Relaxed structures from a DFT study of the ligand transfer O* + PCl3 → O-PCl2* + Cl*, which hands Cl to a top Hf atom (originally bonded to 5 O) on bare amorphous HfO2

They can include metastable forms and reference structures, such as a clean host or a free molecule. Learned potentials proposed many of the starting structures, and made any amorphous part.

A slab (Cl3H6Hf28O59P), relaxed in r2SCAN+rVV10 with the first 49 atoms held:
97
Lattice="11.0452 0 0 -0.3012 10.8186 0 0 0 27.5" pbc="T T F"
H 3.936 6.808 6
O 4.147 7.473 6.655
H 0.503 1.544 7.021
H 2.618 3.776 7.005
O 1.034 0.885 7.479
O 1.971 3.436 7.627
H 6.892 8.544 7.691
O 1.544 9.102 7.869
O 9.528 8.735 8.066
Hf 3.057 7.979 8.209
H 4.377 10.627 8.22
O 2.018 6.307 8.3
O 4.565 9.685 8.312
O 6.901 8.257 8.61
Hf -0.088 9.996 8.559
O 10.165 4.413 8.75
Hf 2.333 1.742 8.914
O 4.261 1.958 8.916
Hf 1.026 4.792 8.981
H 6.879 6.044 8.958
O 9.872 0.572 9.287
O 6.962 5.309 9.578
O 7.571 2.533 9.751
Hf 8.725 8.243 9.782
O 1.72 0.124 9.932
Hf 5.617 9.168 10.042
O 1.548 3.061 10.13
Hf 8.717 4.309 10.109
O 3.958 7.954 10.117
Hf 5.618 2.347 10.356
O 9.403 6.454 10.389
O 10.53 9.066 10.431
O 5.564 0.263 10.567
Hf 8.797 1.012 10.78
O 7.66 9.826 10.836
O 0.983 5.385 10.872
O 5.046 4.194 10.951
O 6.887 7.56 10.973
O 9.74 2.813 11.215
Hf 6.206 5.764 11.69
O 1.466 8.172 11.661
Hf 0.733 10.249 11.7
Hf -0.152 6.857 11.828
Hf 0.517 3.438 11.92
O 7.726 4.499 11.956
O 4.279 2.079 12.061
O 6.846 1.814 12.203
Hf 3.387 7.977 12.179
O 5.192 9.052 12.168
O 9.932 0.171 12.299
O 4.114 6.119 12.345
O 0.944 1.51 12.364
O 2.827 10.192 12.491
Hf 5.109 0.281 12.633
O 10.296 5.031 12.639
Hf 7.387 8.74 12.743
Hf 3.95 3.941 12.75
O 9.449 8.071 12.855
O 1.986 4.109 13.229
O 6.73 6.921 13.404
Hf 7.395 3.094 13.635
O 5.699 4.434 13.64
O 6.675 10.454 13.56
O 0.471 9.891 13.747
O 0.574 6.715 13.916
Hf 10.749 1.031 14.026
O 3.157 8.154 14.264
O 8.77 1.686 14.375
O -0.043 3.142 14.416
O 4.491 0.296 14.516
O 3.782 2.916 14.631
O 8.308 4.751 14.618
Hf 10.261 5.072 14.619
Hf 10.251 8.595 14.801
O 1.616 1.187 14.948
O 7.925 8.698 14.92
Hf 2.371 10.199 14.908
O 6.295 2.455 15.165
Hf 1.932 3.173 15.225
Hf 7.516 6.573 15.188
Hf 2.049 6.872 15.246
Hf 7.643 10.812 15.254
O 9.683 10.459 15.441
O 9.535 6.792 15.527
O 3.239 5.231 15.62
Hf 5.056 4.184 15.816
O 1.053 8.501 15.869
O 0.694 5.264 16.239
Hf 4.965 1.09 16.35
O 6.192 5.776 16.316
O 6.655 0.117 16.685
O 3.12 10.662 16.663
O 4.763 2.882 17.217
Cl 9.477 4.142 17.455
Cl 1.661 2.648 17.563
P 0.297 5.1 17.827
Cl 10.666 7.023 18.317

A slab (Cl3H6Hf28O59P), relaxed in r2SCAN+rVV10 with the first 49 atoms held:
97
Lattice="11.0452 0 0 -0.3012 10.8186 0 0 0 27.5" pbc="T T F"
H 3.936 6.808 6
O 4.147 7.473 6.655
H 0.503 1.544 7.021
H 2.618 3.776 7.005
O 1.034 0.885 7.479
O 1.971 3.436 7.627
H 6.892 8.544 7.691
O 1.544 9.102 7.869
O 9.528 8.735 8.066
Hf 3.057 7.979 8.209
H 4.377 10.627 8.22
O 2.018 6.307 8.3
O 4.565 9.685 8.312
O 6.901 8.257 8.61
Hf -0.088 9.996 8.559
O 10.165 4.413 8.75
Hf 2.333 1.742 8.914
O 4.261 1.958 8.916
Hf 1.026 4.792 8.981
H 6.879 6.044 8.958
O 9.872 0.572 9.287
O 6.962 5.309 9.578
O 7.571 2.533 9.751
Hf 8.725 8.243 9.782
O 1.72 0.124 9.932
Hf 5.617 9.168 10.042
O 1.548 3.061 10.13
Hf 8.717 4.309 10.109
O 3.958 7.954 10.117
Hf 5.618 2.347 10.356
O 9.403 6.454 10.389
O 10.53 9.066 10.431
O 5.564 0.263 10.567
Hf 8.797 1.012 10.78
O 7.66 9.826 10.836
O 0.983 5.385 10.872
O 5.046 4.194 10.951
O 6.887 7.56 10.973
O 9.74 2.813 11.215
Hf 6.206 5.764 11.69
O 1.466 8.172 11.661
Hf 0.733 10.249 11.7
Hf -0.152 6.857 11.828
Hf 0.517 3.438 11.92
O 7.726 4.499 11.956
O 4.279 2.079 12.061
O 6.846 1.814 12.203
Hf 3.387 7.977 12.179
O 5.192 9.052 12.168
O 9.953 0.182 12.284
O 4.151 6.123 12.341
O 0.996 1.499 12.375
O 2.832 10.18 12.49
Hf 5.1 0.277 12.633
O 10.289 5.052 12.581
Hf 3.983 3.947 12.738
Hf 7.376 8.727 12.745
O 9.414 8.088 12.839
O 2.019 4.152 13.18
O 6.751 6.896 13.413
Hf 7.432 3.088 13.632
O 5.73 4.424 13.649
O 6.663 10.448 13.568
O 0.48 9.926 13.767
O 0.475 6.845 13.911
Hf 10.753 1.042 14.023
O -0.083 3.136 14.179
O 3.047 8.112 14.282
O 8.761 1.667 14.393
O 4.443 0.272 14.515
O 3.767 2.936 14.61
Hf 10.303 5.138 14.557
O 8.329 4.707 14.707
Hf 10.232 8.58 14.789
O 7.914 8.679 14.93
Hf 2.317 10.174 14.926
O 1.528 1.273 15.121
Hf 1.881 3.322 15.078
O 6.293 2.432 15.16
Hf 7.531 6.545 15.205
Hf 7.638 10.79 15.258
Hf 1.953 6.815 15.369
O 9.667 10.454 15.439
O 3.347 5.246 15.579
O 9.537 6.787 15.62
Hf 5.107 4.156 15.766
O 0.835 5.014 15.761
O 0.981 8.526 15.904
Hf 4.943 1.049 16.324
O 6.217 5.742 16.35
O 6.632 0.093 16.689
O 3.091 10.661 16.687
O 4.71 2.849 17.211
Cl 1.863 3.342 17.95
Cl 2.134 6.628 18.115
P 3.341 4.824 18.263
Cl 3.407 4.684 20.303

A slab (Cl3H6Hf28O59P), relaxed in r2SCAN+rVV10 with the first 49 atoms held:
97
Lattice="11.0452 0 0 -0.3012 10.8186 0 0 0 27.5" pbc="T T F"
H 3.936 6.808 6
O 4.147 7.473 6.655
H 0.503 1.544 7.021
H 2.618 3.776 7.005
O 1.034 0.885 7.479
O 1.971 3.436 7.627
H 6.892 8.544 7.691
O 1.544 9.102 7.869
O 9.528 8.735 8.066
Hf 3.057 7.979 8.209
H 4.377 10.627 8.22
O 2.018 6.307 8.3
O 4.565 9.685 8.312
O 6.901 8.257 8.61
Hf -0.088 9.996 8.559
O 10.165 4.413 8.75
Hf 2.333 1.742 8.914
O 4.261 1.958 8.916
Hf 1.026 4.792 8.981
H 6.879 6.044 8.958
O 9.872 0.572 9.287
O 6.962 5.309 9.578
O 7.571 2.533 9.751
Hf 8.725 8.243 9.782
O 1.72 0.124 9.932
Hf 5.617 9.168 10.042
O 1.548 3.061 10.13
Hf 8.717 4.309 10.109
O 3.958 7.954 10.117
Hf 5.618 2.347 10.356
O 9.403 6.454 10.389
O 10.53 9.066 10.431
O 5.564 0.263 10.567
Hf 8.797 1.012 10.78
O 7.66 9.826 10.836
O 0.983 5.385 10.872
O 5.046 4.194 10.951
O 6.887 7.56 10.973
O 9.74 2.813 11.215
Hf 6.206 5.764 11.69
O 1.466 8.172 11.661
Hf 0.733 10.249 11.7
Hf -0.152 6.857 11.828
Hf 0.517 3.438 11.92
O 7.726 4.499 11.956
O 4.279 2.079 12.061
O 6.846 1.814 12.203
Hf 3.387 7.977 12.179
O 5.192 9.052 12.168
O 9.917 0.171 12.289
O 0.958 1.48 12.34
O 4.162 6.131 12.312
O 10.327 5.046 12.62
O 2.802 10.206 12.567
Hf 5.148 0.295 12.666
Hf 7.396 8.722 12.743
Hf 4.004 3.959 12.781
O 9.414 8.073 12.838
O 2.04 4.037 13.169
O 6.775 6.898 13.412
Hf 7.502 3.141 13.596
O 5.781 4.433 13.63
O 6.681 10.446 13.582
O 0.454 9.9 13.69
O 0.492 6.86 13.943
Hf 10.735 1.039 13.999
O -0.06 3.114 14.231
O 3.075 8.125 14.236
O 8.75 1.655 14.386
O 4.469 0.161 14.594
Hf 10.42 5.162 14.61
O 3.833 2.833 14.672
O 8.417 4.729 14.685
Hf 2.269 10.093 14.704
Hf 10.291 8.551 14.8
O 7.951 8.674 14.94
O 1.567 1.169 14.99
Hf 1.915 3.221 15.097
O 6.354 2.562 15.162
O 3.48 5.3 15.153
Hf 7.614 6.559 15.193
Hf 7.688 10.765 15.265
O 9.716 10.456 15.429
Hf 2.13 6.791 15.47
O 9.61 6.791 15.676
Hf 5.125 4.325 15.756
O 0.992 4.989 15.797
O 1.059 8.68 15.797
Hf 5.08 1.341 16.175
O 6.295 5.822 16.355
O 6.666 0.263 16.648
O 3.256 0.146 16.816
O 4.734 3.015 17.167
Cl 1.638 2.586 17.668
Cl 2.991 7.173 17.658
P 2.202 0.369 17.948
Cl 3.42 0.7 19.566

A slab (Cl3H6Hf28O59P), relaxed in r2SCAN+rVV10 with the first 49 atoms held:
97
Lattice="11.0452 0 0 -0.3012 10.8186 0 0 0 27.5" pbc="T T F"
H 3.936 6.808 6
O 4.147 7.473 6.655
H 0.503 1.544 7.021
H 2.618 3.776 7.005
O 1.034 0.885 7.479
O 1.971 3.436 7.627
H 6.892 8.544 7.691
O 1.544 9.102 7.869
O 9.528 8.735 8.066
Hf 3.057 7.979 8.209
H 4.377 10.627 8.22
O 2.018 6.307 8.3
O 4.565 9.685 8.312
O 6.901 8.257 8.61
Hf -0.088 9.996 8.559
O 10.165 4.413 8.75
Hf 2.333 1.742 8.914
O 4.261 1.958 8.916
Hf 1.026 4.792 8.981
H 6.879 6.044 8.958
O 9.872 0.572 9.287
O 6.962 5.309 9.578
O 7.571 2.533 9.751
Hf 8.725 8.243 9.782
O 1.72 0.124 9.932
Hf 5.617 9.168 10.042
O 1.548 3.061 10.13
Hf 8.717 4.309 10.109
O 3.958 7.954 10.117
Hf 5.618 2.347 10.356
O 9.403 6.454 10.389
O 10.53 9.066 10.431
O 5.564 0.263 10.567
Hf 8.797 1.012 10.78
O 7.66 9.826 10.836
O 0.983 5.385 10.872
O 5.046 4.194 10.951
O 6.887 7.56 10.973
O 9.74 2.813 11.215
Hf 6.206 5.764 11.69
O 1.466 8.172 11.661
Hf 0.733 10.249 11.7
Hf -0.152 6.857 11.828
Hf 0.517 3.438 11.92
O 7.726 4.499 11.956
O 4.279 2.079 12.061
O 6.846 1.814 12.203
Hf 3.387 7.977 12.179
O 5.192 9.052 12.168
O 9.92 0.172 12.29
O 0.96 1.481 12.342
O 4.164 6.132 12.311
O 10.324 5.042 12.616
O 2.8 10.209 12.575
Hf 5.135 0.291 12.668
Hf 7.392 8.725 12.743
Hf 4.009 3.96 12.782
O 9.412 8.076 12.834
O 2.045 4.035 13.162
O 6.775 6.899 13.41
Hf 7.51 3.142 13.589
O 5.785 4.436 13.631
O 6.673 10.448 13.585
O 0.458 9.903 13.693
O 0.485 6.859 13.93
Hf 10.745 1.041 14.003
O -0.05 3.116 14.235
O 3.08 8.122 14.231
O 8.757 1.656 14.382
O 4.46 0.136 14.612
Hf 10.42 5.162 14.605
O 3.848 2.818 14.668
O 8.419 4.73 14.683
Hf 2.253 10.099 14.726
Hf 10.288 8.546 14.791
O 7.949 8.672 14.937
O 1.583 1.173 14.996
Hf 1.929 3.234 15.095
O 3.468 5.268 15.139
O 6.371 2.581 15.167
Hf 7.613 6.556 15.189
Hf 7.695 10.765 15.26
O 9.719 10.45 15.42
Hf 2.133 6.794 15.461
O 9.608 6.792 15.673
Hf 5.125 4.325 15.758
O 0.992 5.006 15.787
O 1.063 8.658 15.782
Hf 5.096 1.349 16.147
O 6.292 5.824 16.352
O 6.676 0.272 16.643
O 3.273 0.254 16.913
O 4.728 3.006 17.169
Cl 3.046 7.168 17.628
Cl 1.612 2.716 17.662
P 2.608 0.726 18.245
Cl 0.573 10.47 18.356

A slab (Cl3H6Hf28O59P), relaxed in r2SCAN+rVV10 with the first 49 atoms held:
97
Lattice="11.0452 0 0 -0.3012 10.8186 0 0 0 27.5" pbc="T T F"
H 3.936 6.808 6
O 4.147 7.473 6.655
H 0.503 1.544 7.021
H 2.618 3.776 7.005
O 1.034 0.885 7.479
O 1.971 3.436 7.627
H 6.892 8.544 7.691
O 1.544 9.102 7.869
O 9.528 8.735 8.066
Hf 3.057 7.979 8.209
H 4.377 10.627 8.22
O 2.018 6.307 8.3
O 4.565 9.685 8.312
O 6.901 8.257 8.61
Hf -0.088 9.996 8.559
O 10.165 4.413 8.75
Hf 2.333 1.742 8.914
O 4.261 1.958 8.916
Hf 1.026 4.792 8.981
H 6.879 6.044 8.958
O 9.872 0.572 9.287
O 6.962 5.309 9.578
O 7.571 2.533 9.751
Hf 8.725 8.243 9.782
O 1.72 0.124 9.932
Hf 5.617 9.168 10.042
O 1.548 3.061 10.13
Hf 8.717 4.309 10.109
O 3.958 7.954 10.117
Hf 5.618 2.347 10.356
O 9.403 6.454 10.389
O 10.53 9.066 10.431
O 5.564 0.263 10.567
Hf 8.797 1.012 10.78
O 7.66 9.826 10.836
O 0.983 5.385 10.872
O 5.046 4.194 10.951
O 6.887 7.56 10.973
O 9.74 2.813 11.215
Hf 6.206 5.764 11.69
O 1.466 8.172 11.661
Hf 0.733 10.249 11.7
Hf -0.152 6.857 11.828
Hf 0.517 3.438 11.92
O 7.726 4.499 11.956
O 4.279 2.079 12.061
O 6.846 1.814 12.203
Hf 3.387 7.977 12.179
O 5.192 9.052 12.168
O 9.947 0.185 12.288
O 4.163 6.144 12.296
O 1.003 1.485 12.376
O 10.313 5.049 12.611
O 2.818 10.192 12.579
Hf 5.137 0.302 12.666
Hf 3.984 3.979 12.73
Hf 7.389 8.719 12.746
O 9.426 8.085 12.838
O 2.015 4.098 13.143
O 6.778 6.896 13.416
Hf 7.449 3.138 13.623
O 5.763 4.452 13.601
O 6.669 10.441 13.58
O 0.476 9.924 13.714
Hf 10.757 1.04 14.021
O 0.488 6.83 13.953
O -0.058 3.105 14.179
O 3.067 8.132 14.266
O 8.744 1.663 14.384
O 3.822 2.904 14.513
O 4.447 0.289 14.585
Hf 10.389 5.131 14.598
O 8.395 4.715 14.688
Hf 2.296 10.064 14.738
Hf 10.279 8.554 14.802
O 7.947 8.667 14.943
Hf 1.947 3.245 15.013
O 1.582 1.216 15.134
O 3.444 5.358 15.121
O 6.293 2.61 15.239
Hf 7.594 6.551 15.206
Hf 7.694 10.77 15.253
O 9.717 10.454 15.427
Hf 2.04 6.769 15.465
Hf 5.053 4.33 15.711
O 9.599 6.777 15.66
O 0.959 4.898 15.788
O 1.037 8.656 15.8
Hf 5.032 1.299 16.261
O 6.265 5.791 16.349
O 6.723 0.351 16.633
O 3.227 10.406 16.752
O 4.347 3.031 17.014
Cl 2.397 6.769 17.825
Cl 5.13 8.624 17.979
P 3.407 9.78 18.198
Cl 4.685 0.736 18.998

A slab (Cl3H6Hf28O59P), relaxed in r2SCAN+rVV10 with the first 49 atoms held:
97
Lattice="11.0452 0 0 -0.3012 10.8186 0 0 0 27.5" pbc="T T F"
H 3.936 6.808 6
O 4.147 7.473 6.655
H 0.503 1.544 7.021
H 2.618 3.776 7.005
O 1.034 0.885 7.479
O 1.971 3.436 7.627
H 6.892 8.544 7.691
O 1.544 9.102 7.869
O 9.528 8.735 8.066
Hf 3.057 7.979 8.209
H 4.377 10.627 8.22
O 2.018 6.307 8.3
O 4.565 9.685 8.312
O 6.901 8.257 8.61
Hf -0.088 9.996 8.559
O 10.165 4.413 8.75
Hf 2.333 1.742 8.914
O 4.261 1.958 8.916
Hf 1.026 4.792 8.981
H 6.879 6.044 8.958
O 9.872 0.572 9.287
O 6.962 5.309 9.578
O 7.571 2.533 9.751
Hf 8.725 8.243 9.782
O 1.72 0.124 9.932
Hf 5.617 9.168 10.042
O 1.548 3.061 10.13
Hf 8.717 4.309 10.109
O 3.958 7.954 10.117
Hf 5.618 2.347 10.356
O 9.403 6.454 10.389
O 10.53 9.066 10.431
O 5.564 0.263 10.567
Hf 8.797 1.012 10.78
O 7.66 9.826 10.836
O 0.983 5.385 10.872
O 5.046 4.194 10.951
O 6.887 7.56 10.973
O 9.74 2.813 11.215
Hf 6.206 5.764 11.69
O 1.466 8.172 11.661
Hf 0.733 10.249 11.7
Hf -0.152 6.857 11.828
Hf 0.517 3.438 11.92
O 7.726 4.499 11.956
O 4.279 2.079 12.061
O 6.846 1.814 12.203
Hf 3.387 7.977 12.179
O 5.192 9.052 12.168
O 9.947 0.185 12.288
O 4.163 6.144 12.296
O 1.003 1.485 12.376
O 10.313 5.049 12.611
O 2.818 10.192 12.579
Hf 5.136 0.302 12.666
Hf 3.984 3.979 12.73
Hf 7.389 8.719 12.746
O 9.426 8.086 12.838
O 2.015 4.098 13.143
O 6.778 6.896 13.416
Hf 7.449 3.138 13.623
O 5.763 4.452 13.601
O 6.669 10.441 13.581
O 0.476 9.924 13.714
Hf 10.757 1.04 14.021
O 0.487 6.831 13.952
O -0.057 3.105 14.18
O 3.067 8.132 14.265
O 8.744 1.663 14.384
O 3.822 2.904 14.511
O 4.447 0.289 14.585
Hf 10.389 5.131 14.598
O 8.395 4.715 14.688
Hf 2.296 10.064 14.739
Hf 10.279 8.554 14.802
O 7.946 8.667 14.943
Hf 1.947 3.246 15.014
O 1.583 1.216 15.134
O 3.444 5.357 15.119
O 6.294 2.611 15.24
Hf 7.594 6.551 15.206
Hf 7.694 10.77 15.253
O 9.717 10.454 15.427
Hf 2.041 6.769 15.464
Hf 5.053 4.33 15.71
O 9.599 6.777 15.661
O 0.959 4.899 15.788
O 1.037 8.655 15.8
Hf 5.031 1.3 16.261
O 6.265 5.791 16.349
O 6.722 0.352 16.633
O 3.229 10.404 16.752
O 4.344 3.032 17.013
Cl 2.403 6.77 17.824
Cl 5.134 8.627 17.986
P 3.408 9.781 18.2
Cl 4.682 0.739 18.997
